Relaxed structures: amorphous SiO2/HfO2 with an oxide layer of 75% Be and 25% Nb

Each slab has the added oxide between SiO2 below and HfO2 above. Learned potentials melted, quenched and relaxed it. DFT then relaxed only its middle, for up to 12 steps.

A slab (Be6Hf24Nb2O107Si24), relaxed in r2SCAN:
163
Lattice="10.5 0 0 0 10.5 0 0 0 28" pbc="T T F"
O 4.412 6.795 5.151
O 7.144 5.593 5.252
O 6.762 8.245 5.29
O 9.366 8.758 5.299
O 7.743 0.365 5.485
O 1.712 7.989 5.481
O 9.973 4.476 5.734
O 1.966 5.513 5.687
Si 6.051 6.814 5.666
Si 2.872 6.86 5.872
Si 7.913 9.271 5.88
O 7.751 3.126 6.03
Si 8.308 4.665 6.056
Si 0.274 8.526 6.119
O 5.55 1.588 6.161
Si 7.18 1.645 6.36
Si 0.908 4.649 6.593
O 0.64 10.018 6.61
O 3.124 0.401 6.711
O 1.903 3.441 7.116
Si 4.538 0.977 7.279
O 5.881 6.712 7.278
O 10.245 7.582 7.319
O 3.268 7.054 7.449
O 8.402 5.485 7.453
O 7.734 9.245 7.528
Si 1.796 0.036 7.581
O 4.245 4.676 7.654
O 7.498 1.3 7.938
O 0.429 5.288 8.025
Si 4.544 6.226 8.036
Si 3.195 3.532 8.128
Si 9.655 6.299 8.104
O 5.365 10.351 8.129
O 4.045 2.17 8.236
O 1.057 1.199 8.476
Si 6.973 10.341 8.487
O 2.264 9.379 8.627
O 9.336 6.918 9.544
O 2.696 3.92 9.646
O 4.475 6.125 9.628
O 9.964 9.588 9.558
Si 0.313 0.444 9.806
O 5.547 8.304 10.057
O 6.963 10.452 10.088
Si 2.743 9.587 10.204
O 9.772 1.492 10.477
Si 9.65 8.218 10.507
O 8.954 4.17 10.675
Si 4.471 7.279 10.709
O 4.21 10.429 10.711
O 1.59 0.054 10.799
O 3.093 8.14 10.836
Si 5.756 9.691 10.833
Si 9.837 2.9 11.223
Si 2.448 3.564 11.21
O 0.858 3.284 11.403
O 0.453 7.988 11.391
O 8.355 8.429 11.383
O 3.289 2.311 11.633
Be 4.278 1.267 11.72
O 4.898 6.703 12.12
Si 8.385 4.548 12.175
O 2.745 4.755 12.335
O 6.801 4.828 12.274
O 6.12 9.313 12.337
Be 7.56 8.52 12.636
O 5.464 1.155 12.669
O 8.883 2.944 12.655
Be 0.837 7.973 12.815
O 9.237 5.542 13.044
Si 6.033 6.039 13.062
O 7.091 7.206 13.482
O 1.402 6.667 13.558
Si 2.008 5.175 13.71
Nb 6.355 0.114 13.932
O 7.938 9.493 13.944
O 0.804 9.018 13.983
O 0.904 4.067 14.076
Be 8.819 2.342 14.197
O 5.224 5.54 14.345
O 10.399 1.733 14.407
Be 8.88 6.067 14.405
O 7.497 1.629 14.597
O 5.49 9.054 14.873
O 9.509 7.347 15.113
Si 0.246 3.149 15.206
O 2.687 5.371 15.243
Hf 0.695 0.052 15.268
O 2.57 0.503 15.352
O 9.169 3.507 15.406
O 7.785 5.71 15.431
O 5.339 0.944 15.509
Hf 1.004 7.428 15.514
Hf 7.542 7.983 15.476
O 3.102 8.141 15.633
Be 6.48 1.956 15.72
Hf 4.34 6.595 15.748
Nb 4.032 9.973 15.977
O 1.093 3.19 16.578
O 5.997 7.215 16.673
O 0.755 9.022 16.656
O 7.633 9.553 16.687
O 6.563 2.949 16.858
Hf 7.999 4.414 16.935
O 0.035 0.869 16.996
O 0.741 6.134 17.083
Hf 2.412 4.511 17.483
O 4.079 5.827 17.597
O 4.166 9.953 17.686
O 3.716 3.077 17.895
O 8.055 6.163 18.04
O 9.378 3.897 18.199
Hf 10.488 2.272 18.522
Hf 5.457 2.667 18.639
Hf 6.012 6.417 18.553
O 9.241 8.44 18.643
Hf 0.346 9.779 18.566
Hf 7.66 9.849 18.605
Hf 10.118 6.597 18.72
O 9.197 0.669 18.975
O 6.392 4.422 19.016
O 6.466 0.975 19.054
O 1.382 4.375 19.099
O 1.152 7.924 19.136
O 1.407 0.941 19.172
O 6.581 8.156 19.187
O 0.059 2.72 20.756
O 5.305 2.722 20.78
O 0.057 6.219 20.756
O 5.304 6.221 20.778
O 0.057 9.72 20.756
O 5.304 9.72 20.779
O 2.587 2.713 20.965
O 7.832 2.723 20.963
O 2.586 6.215 20.962
O 7.831 6.22 20.964
O 2.587 9.716 20.965
O 7.829 9.721 20.966
Hf 1.472 0.965 21.244
Hf 1.472 4.465 21.241
Hf 1.471 7.966 21.241
Hf 6.717 0.972 21.261
Hf 6.717 4.471 21.262
Hf 6.717 7.97 21.261
Hf 9.309 2.72 22.343
Hf 9.309 6.219 22.343
Hf 9.308 9.719 22.343
Hf 4.052 2.714 22.363
Hf 4.051 6.215 22.36
Hf 4.052 9.714 22.363
O 0.1 0.97 22.711
O 5.347 0.968 22.735
O 0.102 4.466 22.711
O 5.347 4.468 22.737
O 0.101 7.97 22.71
O 5.347 7.966 22.736
O 2.904 0.964 22.784
O 8.161 0.973 22.778
O 2.904 4.465 22.778
O 8.162 4.472 22.779
O 2.904 7.964 22.779
O 8.162 7.969 22.777

A slab (Be6Hf24Nb2O107Si24), relaxed in r2SCAN:
163
Lattice="10.5 0 0 0 10.5 0 0 0 28" pbc="T T F"
O 4.008 6.889 5.196
O 0.987 2.714 5.334
O 1.86 5.415 5.322
O 1.375 8.033 5.38
O 0.278 0.039 5.526
O 5.607 4.732 5.566
O 6.736 7.254 5.581
O 9.162 8.438 5.734
Si 2.464 6.873 5.793
O 5.872 1.86 5.917
Si 5.41 6.345 5.89
Si 0.933 4.253 5.955
Si 0.179 8.973 6.033
O 9.908 4.815 6.061
Si 1.073 1.298 6.186
O 6.916 9.828 6.179
O 2.594 0.757 6.407
Si 6.163 3.413 6.383
O 7.766 3.491 6.402
Si 7.649 8.38 6.371
Si 6.219 0.589 6.914
Si 8.824 4.387 7.201
O 2.664 7.051 7.413
O 1.383 4.031 7.485
O 5.21 6.527 7.489
O 4.829 0.07 7.61
O 0.377 8.959 7.631
O 0.527 1.597 7.715
Si 3.307 0.58 7.862
O 5.564 3.476 7.884
O 8.032 5.595 7.881
O 7.292 1.156 8.026
O 7.77 8.082 7.982
Si 3.836 6.4 8.34
O 9.531 3.603 8.442
O 3.392 2.081 8.484
Si 0.557 3.048 8.464
O 3.46 4.846 8.462
Si 4.21 3.451 8.748
O 2.446 10.055 8.824
Si 7.725 6.768 8.98
Si 1.029 9.348 9.059
Si 7.55 0.984 9.616
O 3.945 7.053 9.773
O 0.059 10.42 9.779
O 0.843 2.619 9.988
O 6.488 6.548 9.992
O 8.982 6.721 10.096
O 7.442 9.921 10.052
O 1.33 8.253 10.205
O 8.871 1.689 10.279
O 4.5 3.49 10.34
O 6.324 1.686 10.369
Si 10.444 1.335 10.493
Be 5.069 6.526 10.603
Si 5.223 2.397 11.26
Si 7.107 9.569 11.596
O 4.173 1.305 11.808
Si 1.68 8.46 11.793
Nb 8.737 6.31 11.946
O 5.511 9.489 11.861
O 0.553 1.178 11.985
O 4.513 5.752 12.026
O 7.821 8.173 12.074
O 2.872 9.548 12.14
O 9.983 4.992 12.173
O 7.223 5.241 12.334
O 2.184 7.036 12.33
O 5.963 3.221 12.452
O 2.102 4.402 12.534
O 0.307 8.877 12.517
Si 4.252 10.315 12.48
O 7.947 0.056 12.569
Be 5.627 4.901 12.698
Si 2.982 5.725 12.735
Be 0.638 4.16 12.778
Be 7.37 3.742 12.857
Si 0.692 1.404 13.54
Hf 9.085 9.19 13.526
O 0.128 2.932 13.824
O 9.203 7.04 13.79
O 4.564 0.126 14.057
O 8.02 3.835 14.238
O 5.602 4.844 14.33
O 10.202 0.383 14.371
O 2.03 1.154 14.416
O 3.241 5.802 14.373
Be 7.072 4.961 14.8
O 7.879 9.149 15.1
Si 4.243 4.887 15.234
Be 8.864 6.631 15.266
Hf 3.879 1.389 15.417
Nb 9.178 2.597 15.368
O 7.868 1.392 15.489
O 3.741 3.387 15.532
O 7.367 6.245 15.548
O 1.575 8.563 15.471
Hf 1.075 10.389 16.048
Hf 6.902 10.2 16.406
O 9.808 6.362 16.473
O 5.521 1.395 16.602
O 4.677 5.654 16.634
O 10.396 1.65 16.665
O 8.977 3.787 16.744
O 5.201 8.942 16.73
O 2.928 0.341 16.844
Hf 0.997 7.456 17.011
O 10.239 9.225 16.985
Hf 6.293 7.054 17.086
O 7.517 8.524 17.621
O 2.03 5.801 17.68
O 7.884 0.454 18.026
O 2.157 8.573 18.205
Hf 9.153 5.466 18.289
O 7.276 5.9 18.288
Hf 3.928 9.287 18.287
Hf 9.267 2.116 18.442
Hf 5.781 2.153 18.468
Hf 3.72 5.548 18.522
O 7.466 3.002 18.581
Hf 9.097 9.262 18.58
O 4.769 7.302 18.797
O 4.719 3.804 18.883
O 10.057 7.305 18.892
O 5.048 0.324 19.042
O 10.181 3.848 19.025
O 10.223 0.399 19.083
O 8.948 2.084 20.643
O 8.952 5.586 20.64
O 8.948 9.094 20.64
O 3.698 2.08 20.654
O 3.698 5.58 20.654
O 3.694 9.087 20.655
O 0.98 2.085 20.846
O 6.226 2.082 20.848
O 0.98 5.582 20.842
O 6.226 5.585 20.84
O 0.977 9.086 20.847
O 6.224 9.085 20.841
Hf 5.109 0.333 21.137
Hf 10.363 0.336 21.128
Hf 5.112 3.833 21.134
Hf 10.365 3.833 21.125
Hf 5.111 7.334 21.135
Hf 10.367 7.334 21.123
Hf 2.449 2.081 22.24
Hf 7.703 2.083 22.231
Hf 2.449 5.579 22.238
Hf 7.702 5.585 22.225
Hf 2.447 9.083 22.241
Hf 7.701 9.085 22.226
O 3.745 0.332 22.616
O 8.997 0.336 22.603
O 3.746 3.829 22.61
O 8.996 3.835 22.596
O 3.746 7.332 22.61
O 8.999 7.337 22.593
O 1.302 0.334 22.661
O 6.556 0.331 22.659
O 1.301 3.834 22.661
O 6.557 3.837 22.656
O 1.304 7.331 22.656
O 6.558 7.335 22.654

A slab (Be6Hf24Nb2O107Si24), relaxed in r2SCAN:
163
Lattice="10.5 0 0 0 10.5 0 0 0 28" pbc="T T F"
O 7.545 0.778 5.124
O 10.329 0.141 5.24
O 1.851 8.677 5.352
O 4.796 1.503 5.468
O 2.276 0.732 5.618
O 6.737 3.185 5.636
O 2.401 5.958 5.569
O 8.548 8.969 5.847
Si 8.825 0.057 5.852
Si 6.364 1.635 5.881
O 4.416 7.71 5.853
Si 1.202 10.078 5.945
O 6.147 5.694 6.047
Si 2.773 7.508 6.005
O 2.776 3.269 6.128
Si 3.366 1.736 6.235
Si 2.027 4.667 6.537
O 0.393 4.509 6.584
Si 6.69 4.343 6.748
O 9.346 6.672 6.788
Si 5.548 6.995 6.809
Si 8.456 7.984 7.113
O 8.212 4.478 7.291
O 6.854 7.806 7.321
O 8.913 0.657 7.384
Si 9.656 5.201 7.399
O 6.475 1.238 7.463
O 0.888 9.844 7.536
O 2.497 7.604 7.605
O 3.584 1.217 7.75
O 5.593 3.934 7.89
O 2.55 5.073 8.026
O 4.798 6.534 8.169
Si 7.773 1.135 8.446
O 9.142 8.653 8.417
Si 3.217 6.475 8.515
Si 0.05 9.358 8.838
O 10.115 5.268 8.947
O 8.271 2.504 9.156
Si 3.743 1.324 9.355
Si 5.24 4.076 9.511
O 7.373 0.168 9.672
O 4.676 2.574 9.818
O 0.859 8.377 9.842
O 4.364 10.396 9.837
O 10.217 0.071 9.852
O 2.683 6.795 10.013
O 2.317 1.544 10.088
O 4.291 5.239 10.118
O 6.665 4.326 10.236
Si 7.828 3.274 10.527
Si 10.391 4.815 10.483
O 1.111 3.779 10.689
Si 1.387 7.335 10.95
O 4.754 7.971 10.985
O 9.078 4.103 11.113
O 0.255 6.216 11.23
Si 4.699 9.574 11.195
Si 7.297 0.507 11.262
Si 1.646 2.371 11.32
Si 3.935 6.558 11.33
Si 10.177 0.114 11.464
O 7.222 2.121 11.516
O 6.083 10.143 11.842
O 0.367 1.501 11.87
O 8.657 0.072 11.998
O 2.46 7.322 12.18
O 0.283 9.31 12.274
O 3.593 10.064 12.283
O 4.546 5.764 12.549
O 2.598 2.568 12.567
Be 3.537 2.294 13.686
Be 3.979 4.979 13.682
Si 3.463 9.962 13.88
O 4.507 3.477 13.997
O 8.77 8.606 14.236
Nb 10.478 9.099 14.18
O 2.017 9.37 14.262
O 4.332 8.721 14.491
O 3.675 0.932 14.594
O 3.063 5.681 14.665
O 7.287 4.789 14.885
O 7.316 1.531 14.99
Hf 6.137 3.271 15.041
O 10.137 0.367 15.073
Hf 2.709 7.422 15.195
O 0.577 7.532 15.154
Be 8.805 1.243 15.273
O 6.642 7.623 15.561
Be 8.02 8.332 15.574
Be 5.302 8.367 15.68
O 1.131 4.733 16.535
O 5.295 2.041 16.64
O 5.508 4.565 16.584
Hf 7.13 5.898 16.571
O 8.855 7.224 16.608
O 8.213 9.652 16.584
O 1.888 2.111 16.661
O 4.366 7.459 16.72
O 5.316 9.908 16.681
O 8.928 1.778 16.794
O 1.899 10.027 16.845
O 8.953 4.798 16.894
Hf 6.936 0.76 17.033
Hf 3.554 0.942 16.996
Hf 0.304 0.947 17.082
Nb 0.021 6.133 17.086
O 1.976 7.028 17.158
Be 3.417 6.571 17.874
Hf 1.825 3.685 18.149
Hf 8.775 3.433 18.331
Hf 5.31 3.579 18.296
O 6.876 7.571 18.322
Hf 8.571 8.636 18.296
O 7.032 2.357 18.394
O 3.555 2.487 18.422
O 10.462 7.679 18.425
Hf 1.761 8.732 18.388
Hf 5.167 8.681 18.366
O 0.138 2.516 18.477
O 3.507 5.088 18.56
O 7.044 4.898 18.676
O 10.498 10.212 18.661
O 3.618 10.276 18.703
O 0.146 5.109 18.772
O 7.024 10.161 18.778
O 3.483 7.705 18.992
O 1.78 3.876 20.397
O 5.282 3.875 20.394
O 8.784 3.877 20.392
O 1.773 9.127 20.389
O 5.282 9.125 20.389
O 8.793 9.127 20.389
O 1.781 1.154 20.584
O 5.282 1.151 20.585
O 8.784 1.154 20.581
O 1.779 6.401 20.585
O 5.28 6.4 20.586
O 8.781 6.403 20.581
Hf 0.032 0.035 20.874
Hf 3.529 0.04 20.873
Hf 7.034 0.038 20.871
Hf 0.029 5.285 20.877
Hf 3.528 5.286 20.879
Hf 7.031 5.287 20.876
Hf 1.78 2.62 21.979
Hf 5.282 2.622 21.976
Hf 8.784 2.621 21.974
Hf 1.778 7.874 21.974
Hf 5.281 7.873 21.973
Hf 8.783 7.873 21.972
O 7.033 3.915 22.347
O 3.527 9.166 22.341
O 7.034 9.165 22.341
O 0.031 1.47 22.402
O 3.531 1.474 22.4
O 7.033 1.473 22.399
O 0.027 3.913 22.351
O 3.531 3.916 22.352
O 0.028 6.721 22.401
O 3.529 6.726 22.401
O 7.031 6.725 22.4
O 0.032 9.164 22.352

A slab (Be6Hf24Nb2O107Si24), relaxed in r2SCAN:
163
Lattice="10.5 0 0 0 10.5 0 0 0 28" pbc="T T F"
O 3.939 5.173 5.209
O 6.318 6.711 5.186
O 1.421 1.264 5.44
O 8.316 8.392 5.365
O 9.181 1.003 5.506
O 1.202 4.577 5.505
O 3.978 0.631 5.641
O 0.269 9.429 5.641
O 8.992 4.563 5.703
O 10.44 6.802 5.712
O 5.67 9.144 5.673
O 6.534 1.057 5.865
Si 5.37 5.598 5.878
Si 6.825 8.054 5.947
Si 0.126 0.5 6.024
O 6.305 4.277 6.034
Si 2.709 4.539 6.097
Si 9.786 8.22 6.071
Si 10.389 5.257 6.185
Si 5.329 0.082 6.315
Si 2.78 1.459 6.309
O 3.137 3.019 6.394
Si 7.97 1.132 6.588
Si 7.769 4.099 6.693
O 8.038 2.604 7.223
O 4.993 6.322 7.279
O 2.613 5.385 7.481
O 0.086 0.824 7.636
O 7.034 8.044 7.576
O 9.595 8.329 7.686
O 8.042 10.459 7.7
O 2.591 0.856 7.81
O 10.423 5.112 7.82
O 5.168 0.045 7.938
O 7.86 4.992 8.042
Si 3.793 6.082 8.322
Si 8.206 8.943 8.265
Si 1.27 0.757 8.737
Si 9.235 4.966 8.912
Be 4.447 10.471 9.233
O 3.138 7.221 9.254
O 4.296 4.912 9.392
O 1.27 9.819 9.526
O 9.527 3.682 9.84
O 9.231 6.276 9.837
O 1.231 1.88 9.902
O 8.351 8.942 9.875
O 6.127 3.046 10.044
O 4.463 9.226 10.11
O 4.204 1.232 10.176
O 6.623 0.338 10.329
Be 9.466 7.597 10.381
Si 5.371 4.423 10.465
Si 5.646 1.61 10.612
Si 3.62 8.018 10.589
O 6.394 5.653 10.718
Si 7.295 9.543 11.009
Si 1.02 9.38 11.077
O 10.337 8.369 11.305
O 8.289 2.105 11.378
Si 9.293 3.38 11.391
O 6.652 8.179 11.443
Si 1.343 1.791 11.524
O 2.37 8.524 11.6
O 4.365 7.029 11.653
Si 5.96 6.783 11.791
O 0.949 0.249 11.947
O 4.835 4.053 11.999
O 2.659 2.314 12.229
O 0.108 2.714 12.153
O 8.71 4.601 12.238
O 6.014 1.759 12.445
O 7.914 10.184 12.357
Si 7.717 1.262 12.601
Si 5.352 3.201 13.267
O 6.488 6.38 13.258
Be 2.57 8.315 13.284
Be 2.771 2.509 13.702
O 8.464 1.626 13.944
Hf 8.065 5.108 14.046
O 2.251 7.048 14.007
O 6.595 3.751 14.096
O 3.02 9.566 14.088
Be 6.808 7.686 14.2
O 5.879 8.815 14.293
O 4.159 2.933 14.353
O 9.913 4.009 14.448
O 1.607 2.055 14.603
Nb 10.169 2.259 14.662
Be 4.571 9.403 14.662
O 8.173 7.072 14.823
O 0.108 0.285 15.412
Hf 2.2 0.079 15.737
Hf 2.277 6.816 15.892
O 4.345 10.288 15.939
O 8.281 4.855 16.114
O 4.385 7.11 16.067
O 0.401 6.261 16.253
O 9.185 2.234 16.396
Hf 9.068 6.67 16.614
O 1.839 8.711 16.55
Hf 4.279 3.396 16.749
O 2.998 1.773 16.831
O 2.91 4.93 16.777
O 9.343 8.761 16.909
Hf 9.532 0.336 17.118
O 5.918 2.159 17.064
O 5.797 4.776 17.145
Hf 7.619 3.408 17.326
Hf 5.414 0.168 17.505
Nb 5.411 6.726 17.511
O 7.532 0.059 17.65
O 1.114 0.242 17.841
O 7.385 6.841 17.835
O 5.874 8.69 17.855
Hf 0.671 8.504 18.355
O 1.757 6.89 18.497
O 1.245 3.346 18.577
Hf 7.853 8.703 18.606
Hf 2.283 1.689 18.751
O 3.823 3.38 18.789
Hf 2.283 5 18.766
O 9.588 7.255 18.819
O 4.013 0.21 18.883
O 8.621 3.416 18.866
O 4.257 6.536 18.898
O 9.565 10.019 18.997
O 0.56 1.619 20.527
O 5.811 1.62 20.529
O 0.561 5.128 20.525
O 5.811 5.125 20.529
O 0.563 8.626 20.526
O 5.812 8.626 20.529
O 3.284 1.629 20.722
O 8.533 1.63 20.722
O 3.284 5.128 20.723
O 8.532 5.129 20.721
O 3.284 8.628 20.722
O 8.535 8.627 20.722
Hf 4.398 3.379 21.015
Hf 9.647 3.38 21.011
Hf 4.399 6.88 21.012
Hf 9.649 6.879 21.01
Hf 4.399 10.378 21.012
Hf 9.649 10.379 21.01
Hf 1.813 1.626 22.111
Hf 7.064 1.626 22.113
Hf 1.812 5.128 22.111
Hf 7.064 5.128 22.113
Hf 1.813 8.627 22.111
Hf 7.065 8.627 22.112
O 0.52 3.38 22.481
O 2.961 3.378 22.539
O 5.77 3.378 22.486
O 8.211 3.379 22.538
O 0.52 6.88 22.483
O 2.961 6.878 22.536
O 5.77 6.882 22.485
O 8.212 6.876 22.537
O 0.52 10.378 22.483
O 2.961 10.378 22.535
O 5.771 10.379 22.485
O 8.212 10.377 22.535

A slab (Be6Hf24Nb2O107Si24), relaxed in r2SCAN:
163
Lattice="10.5 0 0 0 10.5 0 0 0 28" pbc="T T F"
O 1.486 5.811 5.074
O 2.027 2.975 5.33
O 1.448 0.438 5.368
O 0.643 8.482 5.43
O 9.312 0.175 5.749
O 3.98 1.221 5.745
O 10.128 4.132 5.827
Si 1.259 4.335 5.787
O 6.756 0.891 5.911
Si 1.515 7.2 5.983
O 5.111 9.277 5.991
Si 0.287 9.986 5.99
Si 2.407 1.551 6.064
O 3.102 7.544 6.197
Si 5.26 0.381 6.316
Si 8.188 0.898 6.723
Si 4.492 8.036 6.875
O 8.543 2.497 7.05
O 7.865 5.227 7.003
Si 9.067 4.085 7.082
O 5.612 6.841 7.07
O 1.867 4.511 7.29
O 0.76 6.857 7.389
O 0.387 9.993 7.613
O 2.063 1.444 7.694
O 5.217 0.581 7.916
Si 6.961 6.324 7.869
O 8.077 10.421 8.068
Si 0.943 5.465 8.21
O 10.018 4.666 8.333
O 7.754 7.709 8.302
O 4.125 8.691 8.332
Si 0.948 0.635 8.614
Si 7.731 9.144 9.042
Si 4.861 9.972 9.025
O 6.424 5.516 9.116
O 10.431 1.61 9.488
O 6.263 9.438 9.636
O 1.547 5.716 9.686
O 1.604 10.189 9.754
O 4.093 0.174 10.209
O 8.691 8.923 10.322
O 4.074 5.53 10.351
Si 5.695 5.612 10.546
O 2.759 7.88 10.619
Si 2.68 6.253 10.712
Si 9.871 1.845 11.045
Si 1.875 9.193 10.984
O 8.485 2.732 11.16
O 6.304 4.293 11.244
O 6.04 6.947 11.305
O 0.485 8.642 11.567
O 9.53 0.387 11.695
Si 9.507 9.278 11.657
Si 4.162 10.487 11.801
O 0.451 2.483 12.073
Si 7.569 3.758 12.076
O 2.642 10.047 12.16
O 2.287 5.907 12.267
Be 5.915 7.991 12.3
O 5.197 9.383 12.336
O 4.743 1.375 12.37
O 8.419 4.848 12.849
O 8.931 8.675 13.054
O 6.711 2.968 13.269
Si 5.879 1.625 13.487
O 6.915 0.38 13.676
Si 2.94 5.901 13.743
O 6.44 8.017 13.762
Be 5.986 9.567 13.798
O 4.118 4.829 13.873
Hf 0.245 2.489 14.058
Be 9.085 5.281 14.122
O 3.535 7.401 14.181
Be 8.273 0.265 14.492
O 9.305 1.351 14.513
Si 9.142 8.181 14.616
O 10.241 4.342 14.663
O 4.983 1.868 14.832
O 1.838 5.86 14.945
O 0.257 8.239 14.902
O 8.716 6.624 14.974
O 5.167 9.71 15.163
O 1.766 2.326 15.303
Hf 5.265 3.975 15.286
Hf 5.301 7.644 15.33
O 2.522 9.739 15.257
O 8.325 9.418 15.401
Nb 2.053 8.125 15.54
Be 0.901 4.816 15.602
Be 4.59 0.561 15.674
O 6.111 5.789 15.766
O 6.982 3.291 15.9
O 3.857 7.699 16.85
O 4.037 3.902 16.881
O 3.978 1.034 17.034
O 1.107 4.269 17.016
O 6.514 8.001 17.03
O 6.618 0.706 17.198
Hf 2.315 2.539 17.209
Hf 7.771 6.172 17.17
O 9.046 0.768 17.289
O 8.794 4.403 17.305
O 8.973 7.877 17.315
Hf 7.78 2.469 17.431
O 1.43 8.361 17.439
O 1.532 0.563 17.633
Nb 7.663 9.592 17.563
Si 1.947 9.653 18.305
O 6.11 5.902 18.432
Hf 4.888 7.668 18.584
Hf 5.069 0.945 18.662
O 6.15 2.75 18.664
Hf 10.322 4.408 18.684
Hf 10.293 0.946 18.836
O 0.896 2.628 18.812
Hf 4.754 4.37 18.766
Hf 10.291 7.683 18.842
O 6.016 9.522 18.84
O 0.832 6.085 18.963
O 3.399 9.535 19.04
O 3.592 2.576 19.153
O 8.891 2.562 19.215
O 3.699 6.077 19.218
O 8.763 6.161 19.157
O 8.664 9.614 19.174
O 0.745 9.572 19.409
O 9.925 0.839 20.841
O 9.927 4.337 20.844
O 9.93 7.834 20.845
O 4.678 0.83 20.852
O 4.682 4.332 20.85
O 4.683 7.824 20.855
O 2.151 0.825 21.037
O 7.398 0.84 21.044
O 2.152 4.324 21.038
O 7.4 4.342 21.049
O 2.156 7.823 21.043
O 7.4 7.836 21.048
Hf 3.268 2.576 21.33
Hf 8.513 2.589 21.329
Hf 3.27 6.073 21.333
Hf 8.515 6.088 21.333
Hf 3.268 9.576 21.335
Hf 8.513 9.589 21.327
Hf 0.678 0.827 22.424
Hf 5.93 0.835 22.438
Hf 0.679 4.325 22.428
Hf 5.929 4.335 22.44
Hf 0.68 7.825 22.429
Hf 5.931 7.832 22.442
O 4.635 2.584 22.807
O 9.886 2.585 22.801
O 4.632 6.076 22.815
O 9.884 6.083 22.806
O 4.632 9.582 22.814
O 9.883 9.588 22.799
O 1.827 2.574 22.851
O 7.078 2.586 22.86
O 1.825 6.072 22.852
O 7.077 6.088 22.866
O 1.823 9.575 22.852
O 7.075 9.586 22.857

A slab (Be6Hf24Nb2O107Si24), relaxed in r2SCAN:
163
Lattice="10.5 0 0 0 10.5 0 0 0 28" pbc="T T F"
O 3.78 10.468 5.102
O 1.109 0.936 5.181
O 9.047 0.356 5.391
O 6.567 9.819 5.361
O 8.426 7.992 5.519
Si 2.573 0.771 5.861
Si 8.095 9.594 5.893
Si 10.237 1.318 6.016
O 10.096 2.97 6.026
O 6.473 6.124 6.018
Si 5.128 10.182 6.026
O 3.135 2.263 6.2
O 8.878 5.301 6.265
Si 7.968 6.648 6.375
O 5.051 3.951 6.545
O 5.435 1.147 6.708
O 4.681 8.892 6.911
Si 4.541 2.48 6.996
Si 9.962 4.317 6.988
Si 5.628 5.337 7.168
O 0.673 5.413 7.267
O 2.347 10.496 7.297
O 8.275 9.634 7.506
O 10.433 0.871 7.57
O 2.32 7.533 7.686
O 4.578 6.407 7.776
O 7.896 7.128 7.944
Si 3.906 7.888 7.925
O 10.276 7.886 8.149
Si 0.96 6.769 8.161
Si 1.273 0.52 8.401
O 9.624 3.639 8.435
O 6.603 4.826 8.367
Si 8.754 8.41 8.457
O 4.354 2.448 8.602
O 1.736 2.012 8.853
O 4.014 8.688 9.329
Si 3.117 2.402 9.595
O 1.221 6.278 9.692
O 0.933 10.092 9.709
Si 6.911 4.412 9.908
Si 9.556 3.457 10.022
O 8.56 8.785 9.992
O 6.555 2.836 10.182
O 8.99 1.994 10.43
O 2.937 3.811 10.373
O 8.46 4.598 10.389
O 3.319 1.171 10.589
O 7.213 0.171 10.916
O 0.382 3.594 10.883
O 6.197 5.448 10.932
Si 4.239 8.37 10.885
Si 7.487 1.756 11.018
Si 1.762 6.741 11.143
O 5.774 7.981 11.099
O 3.337 7.08 11.221
Si 0.629 9.664 11.246
Si 1.804 3.926 11.533
O 0.974 8.11 11.517
Si 8.053 9.323 11.534
Si 6.572 6.756 11.786
O 3.942 9.565 11.926
O 7.981 7.561 12.029
O 9.643 9.881 11.974
O 1.651 5.437 12.11
O 1.391 0.121 12.341
Nb 3.387 0.8 12.452
O 4.855 1.961 12.57
O 7.437 2.271 12.576
O 2.209 2.824 12.663
O 7.447 9.579 13.126
O 6.2 6.47 13.356
Si 6.106 2.438 13.529
Hf 10.422 0.183 14.003
O 5.878 3.888 14.122
Be 1.846 2.955 14.156
O 3.485 0.388 14.321
Be 5.549 5.346 14.306
Hf 7.51 7.84 14.351
Be 7.293 0.025 14.455
O 6.215 1.211 14.598
O 0.683 1.974 14.551
O 9.37 7.419 14.618
O 1.843 6.633 14.852
O 8.772 0.183 15.075
O 2.603 3.942 15.055
O 4.404 5.942 15.218
O 0.833 9.538 15.189
Si 2.832 5.519 15.413
O 6.546 9.416 15.428
Hf 4.799 10.475 15.731
Hf 0.458 7.656 15.863
O 6.851 6.795 15.972
Be 0.662 1.992 16.075
O 10.379 5.828 16.797
O 4.095 8.807 16.785
O 1.922 2.012 16.892
O 8.13 4.583 16.855
O 4.612 1.515 16.977
O 9.912 1.748 16.956
O 9.186 8.414 17.002
O 2.728 5.411 17.063
O 7.335 1.488 17.204
Hf 5.132 6.754 17.237
Hf 8.592 10.326 17.318
Hf 8.412 6.593 17.435
Hf 3.293 3.409 17.458
O 5.246 4.869 17.681
Nb 8.359 3.061 17.761
O 1.483 7.605 17.812
Hf 0.907 5.678 18.477
O 6.762 7.298 18.476
Hf 2.968 8.865 18.524
Hf 5.792 1.276 18.641
Hf 0.756 1.568 18.643
O 6.976 9.956 18.579
O 1.771 3.706 18.697
O 1.819 10.452 18.658
O 9.636 0.201 18.939
O 6.938 3.229 18.986
O 9.72 3.297 19.027
Be 5.691 4.247 19.036
O 4.096 7.149 18.99
O 4.467 3.075 19.101
O 9.598 6.511 19.077
O 4.444 10.303 19.131
Be 6.551 8.621 19.299
O 0.443 1.574 20.691
O 5.697 1.574 20.697
O 0.447 5.07 20.689
O 5.696 5.075 20.697
O 0.446 8.571 20.691
O 5.699 8.571 20.695
O 3.171 1.577 20.893
O 8.417 1.575 20.884
O 3.169 5.077 20.891
O 8.419 5.078 20.884
O 3.168 8.578 20.893
O 8.421 8.575 20.885
Hf 4.285 3.328 21.182
Hf 9.533 3.326 21.171
Hf 4.283 6.829 21.183
Hf 9.535 6.826 21.172
Hf 4.285 10.327 21.184
Hf 9.534 10.327 21.173
Hf 1.698 1.575 22.277
Hf 6.951 1.573 22.279
Hf 1.697 5.074 22.277
Hf 6.952 5.076 22.278
Hf 1.696 8.575 22.279
Hf 6.953 8.572 22.279
O 0.404 3.326 22.645
O 0.403 6.826 22.646
O 0.405 10.325 22.646
O 2.845 3.326 22.705
O 5.657 3.328 22.654
O 8.098 3.326 22.697
O 2.843 6.826 22.706
O 5.657 6.83 22.653
O 8.1 6.824 22.702
O 2.844 10.327 22.708
O 5.659 10.325 22.653
O 8.1 10.325 22.7
